Relaxed point defects in Ca6HfO8 (Fm-3m)

Each is one defect in a periodic cell, named by the atoms that it adds and removes. Nearby atoms may have rearranged, and its site needn't be the most stable one. Unless it was free, the lattice is the bulk crystal's, which may come from another functional.

One Ca vacancy (Ca23Hf4O32, charge +2), loosely relaxed in r2SCAN:
59
Lattice="0 9.5289 0 -9.5289 0 0 0 0 9.5289" pbc="T T T"
Ca -2.576 2.369 0.019
Ca -2.429 7.122 -0.001
O -9.516 7.427 0.031
O -1.941 0.104 0.052
O -8.856 1.952 1.729
O -9.287 0.565 1.981
O -4.849 4.741 2.053
O -7.461 2.197 2.228
O -2.625 2.385 2.329
Ca -2.296 4.681 2.335
Ca -7.278 4.756 2.306
O -7.172 7.122 2.331
O -2.345 7.207 2.349
Ca -6.983 9.387 2.324
Ca -2.416 0.094 2.389
Ca -4.791 2.438 2.431
Ca -4.723 7.063 2.408
Ca -0.016 7.085 2.46
O -4.747 0.001 2.637
O -0.013 4.929 2.667
O -2.677 0.012 4.743
O -4.856 2.078 4.714
Ca -7.309 2.286 4.726
Ca -2.316 2.378 4.653
O -7.452 4.689 4.681
Hf -0.016 4.727 4.707
O -2.099 4.756 4.725
Ca -7.119 7.084 4.74
Ca -2.391 7.133 4.739
O -4.76 7.431 4.746
O -6.867 9.476 4.693
Hf -4.767 9.524 4.741
O -9.519 6.868 4.768
O -0.035 2.689 4.883
O -4.767 0.014 6.824
O -0.002 4.774 6.85
Ca -4.762 2.425 7.012
Ca -0.045 2.436 7.018
Ca -2.404 0.018 7.108
O -7.201 2.355 7.122
Ca -7.141 4.745 7.065
Ca -2.4 4.755 7.106
O -7.159 7.135 7.126
Ca -4.76 7.136 7.109
Ca -0.008 7.078 7.056
Ca -7.117 9.501 7.076
O -2.378 2.377 7.172
O -2.373 7.167 7.155
O -4.778 4.765 7.416
O -9.51 0.081 7.469
Ca -7.002 2.34 9.4
Hf -9.474 9.343 9.419
O -7.445 0.013 9.484
O -4.809 2.649 9.504
O -6.889 4.703 9.476
O -2.698 4.738 9.509
Hf -4.785 4.763 9.506
O -4.773 6.84 9.52
Ca -7.098 7.078 9.479

One Ca vacancy (Ca23Hf4O32, charge -1, atomic moments summing to 0.8 μB), loosely relaxed in r2SCAN:
59
Lattice="0 9.5289 0 -9.5289 0 0 0 0 9.5289" pbc="T T T"
O -7.436 0.005 0.004
O -2.09 0.007 0.005
Ca -7.21 2.399 0.038
Ca -2.31 2.4 0.043
Hf -4.762 4.753 0.009
Ca -2.383 7.15 0.001
Ca -7.144 7.15 0
Hf -9.527 9.507 0.021
O -4.764 4.767 2.081
O -0.001 9.395 2.055
Ca -7.225 0.04 2.4
Ca -2.301 0.04 2.403
O -7.007 2.383 2.376
Ca -4.762 2.374 2.371
O -2.517 2.38 2.385
Ca -7.226 4.725 2.351
Ca -2.302 4.725 2.353
Ca -9.528 7.147 2.37
O -7.14 7.149 2.374
Ca -4.763 7.14 2.386
O -2.386 7.145 2.375
O -9.526 4.897 2.694
O -4.762 9.515 2.676
Hf -4.765 0.007 4.748
Ca -7.219 2.356 4.721
Ca -2.317 2.358 4.725
O -7.438 4.749 4.749
O -2.094 4.751 4.749
Hf -0.002 4.768 4.727
Ca -7.143 7.134 4.75
O -4.768 2.082 4.765
O 0.001 6.875 4.781
Ca -2.385 7.134 4.751
O -4.764 7.431 4.773
O -6.863 9.519 4.768
O -2.667 9.519 4.77
O -0.008 2.706 4.894
O -9.528 4.775 6.856
O -4.765 9.524 6.859
O -7.144 2.375 7.144
Ca -4.764 2.385 7.136
O -2.384 2.374 7.148
Ca 0.001 2.373 7.14
Ca -7.137 4.752 7.129
Ca -2.389 4.751 7.13
O -7.138 7.139 7.14
Ca -4.764 7.146 7.148
O -2.39 7.139 7.141
Ca 0.001 7.14 7.134
Ca -7.141 9.526 7.149
Ca -2.388 9.525 7.151
O -4.762 4.77 7.43
O 0.001 9.502 7.423
O -9.521 2.041 9.384
O -4.76 2.678 9.509
O -6.861 4.766 9.513
O -2.664 4.766 9.514
O -4.763 6.859 9.524
O -9.528 7.403 9.488

One Ca vacancy (Ca23Hf4O32, charge +1, atomic moments summing to 0.9 μB), loosely relaxed in r2SCAN:
59
Lattice="0 9.5289 0 -9.5289 0 0 0 0 9.5289" pbc="T T T"
O -0.004 2.124 0
Ca -7.085 2.362 0.042
Ca -2.447 2.359 0.039
O -4.764 6.833 0.015
Ca -7.121 7.095 0.01
Ca -2.408 7.094 0.009
O -7.504 9.509 0.04
O -2.031 9.505 0.038
O -0.001 7.464 0.089
O -0.008 1.561 1.322
O -4.763 4.748 2.079
Ca -6.997 0.005 2.361
Ca -2.532 0.005 2.362
O -6.99 2.317 2.37
O -2.534 2.317 2.369
Ca -7.245 4.664 2.361
Ca -2.28 4.666 2.357
Ca -4.765 7.046 2.424
Ca 0 6.983 2.437
O -7.184 7.166 2.377
O -2.346 7.168 2.376
Ca -4.764 2.441 2.46
O -9.528 4.838 2.702
O -4.764 9.48 2.674
Ca -7.244 2.318 4.721
Ca -2.285 2.319 4.726
O -2.092 4.708 4.75
Hf -0.003 4.682 4.747
O -6.866 9.479 4.739
O -2.662 9.479 4.74
O -4.763 2.027 4.779
O -7.442 4.708 4.752
O 0 6.843 4.778
Ca -7.136 7.085 4.762
Ca -2.392 7.084 4.761
O -4.764 7.394 4.779
Hf -4.764 9.49 4.78
O -0.001 2.648 4.925
O 0.001 4.761 6.882
O -4.765 9.493 6.861
Ca -4.765 2.381 7.106
Ca 0 2.423 7.129
Ca -7.132 4.724 7.13
Ca -2.395 4.722 7.128
Ca -4.764 7.099 7.148
Ca 0 7.063 7.092
Ca -7.106 9.503 7.118
Ca -2.423 9.501 7.117
O -7.165 2.332 7.181
O -2.366 2.331 7.182
O -7.159 7.131 7.165
O -2.371 7.13 7.163
O -4.763 4.742 7.432
O 0 9.514 7.398
Hf -0.003 9.427 9.343
O -4.765 2.649 9.52
O -6.862 4.73 9.526
Hf -4.764 4.738 9.528
O -2.665 4.729 9.524
